Relaxed structures: Ag(111) on TaN-ended TaN(0001) (ε-TaN structure)

The metal film is strained to fit the substrate, and the learned potential PET-MAD placed it. DFT then relaxed the substrate's upper half and the film's two nearest planes, with the rest of the film rigid.

The substrate's slab alone (36 N and 36 Ta atoms), relaxed in r2SCAN+rVV10:
72
Lattice="10.378 0 0 5.189 8.9876 0 0 0 27.8498" pbc="T T F"
Ta 2.595 1.499 5.5
Ta 7.784 1.499 5.5
Ta 5.187 2.997 5.5
Ta 10.376 2.997 5.5
Ta 5.189 5.993 5.5
Ta 10.379 5.993 5.5
Ta 7.781 7.49 5.5
Ta 12.97 7.49 5.5
Ta 0 0.001 6.877
N 2.028 0.001 6.921
Ta 5.189 0.001 6.877
N 7.217 0.001 6.921
N 4.175 1.757 6.923
N 9.364 1.757 6.923
N 1.579 2.737 6.92
N 6.768 2.737 6.92
Ta 2.594 4.495 6.877
N 4.623 4.495 6.921
Ta 7.783 4.495 6.877
N 9.812 4.495 6.921
N 6.769 6.251 6.923
N 11.958 6.251 6.923
N 4.174 7.231 6.92
N 9.363 7.231 6.92
Ta 2.595 1.498 8.369
Ta 7.783 1.498 8.369
Ta 5.189 2.996 8.369
Ta 10.378 2.996 8.369
Ta 5.189 5.992 8.369
Ta 10.378 5.992 8.369
Ta 7.784 7.49 8.369
Ta 12.973 7.49 8.369
Ta -0.001 -0.001 9.75
Ta 5.188 -0.001 9.75
Ta 2.594 4.493 9.75
Ta 7.782 4.493 9.75
N 2.027 -0.001 9.812
N 7.216 -0.001 9.812
N 4.174 1.756 9.812
N 9.363 1.756 9.812
N 1.579 2.736 9.812
N 6.768 2.736 9.812
N 4.622 4.493 9.812
N 9.811 4.493 9.812
N 6.769 6.25 9.812
N 11.958 6.25 9.812
N 4.174 7.23 9.812
N 9.363 7.23 9.812
Ta 2.593 1.497 11.384
Ta 7.782 1.497 11.384
Ta 5.187 2.995 11.384
Ta 10.376 2.995 11.384
Ta 5.187 5.99 11.384
Ta 10.376 5.99 11.384
Ta 7.782 7.489 11.384
Ta 12.971 7.489 11.384
N 4.222 1.669 12.567
N 9.411 1.669 12.567
N 6.816 2.821 12.567
N 12.005 2.821 12.567
N 4.521 4.492 12.567
Ta 7.781 4.492 12.566
N 9.71 4.492 12.567
Ta 12.97 4.492 12.566
N 6.817 6.163 12.567
N 12.006 6.163 12.567
N 9.411 7.315 12.567
N 14.6 7.315 12.567
N 7.116 8.986 12.567
Ta 10.375 8.986 12.566
N 12.305 8.986 12.567
Ta 15.564 8.986 12.566

The strained film alone (52 Ag atoms), relaxed in r2SCAN+rVV10:
52
Lattice="10.378 0 0 5.189 8.9876 0 0 0 27.8498" pbc="T T F"
Ag 4.261 0.057 14.835
Ag 7.055 0.749 14.835
Ag 9.849 1.44 14.835
Ag 2.265 2.131 14.835
Ag 5.059 2.823 14.835
Ag 7.853 3.514 14.835
Ag 10.647 4.205 14.835
Ag 3.063 4.897 14.835
Ag 5.857 5.588 14.835
Ag 8.651 6.28 14.835
Ag 11.445 6.971 14.835
Ag 14.239 7.662 14.835
Ag 6.655 8.354 14.835
Ag 8.652 0.288 17.191
Ag 1.068 0.979 17.191
Ag 3.862 1.67 17.191
Ag 6.656 2.362 17.191
Ag 9.45 3.053 17.191
Ag 12.244 3.745 17.191
Ag 4.66 4.436 17.191
Ag 7.454 5.127 17.191
Ag 10.248 5.819 17.191
Ag 13.042 6.51 17.191
Ag 5.458 7.201 17.191
Ag 8.252 7.893 17.191
Ag 11.046 8.584 17.191
Ag 2.666 0.519 19.538
Ag 5.46 1.21 19.538
Ag 8.254 1.902 19.538
Ag 11.048 2.593 19.538
Ag 3.464 3.285 19.538
Ag 6.258 3.976 19.538
Ag 9.052 4.667 19.538
Ag 11.846 5.359 19.538
Ag 4.262 6.05 19.538
Ag 7.056 6.741 19.538
Ag 9.85 7.433 19.538
Ag 12.645 8.124 19.538
Ag 15.439 8.815 19.538
Ag 4.262 0.058 21.891
Ag 7.056 0.749 21.891
Ag 9.85 1.441 21.891
Ag 2.266 2.132 21.891
Ag 5.061 2.824 21.891
Ag 7.855 3.515 21.891
Ag 10.649 4.206 21.891
Ag 3.065 4.898 21.891
Ag 5.859 5.589 21.891
Ag 8.653 6.28 21.891
Ag 11.447 6.972 21.891
Ag 14.241 7.663 21.891
Ag 6.657 8.354 21.891
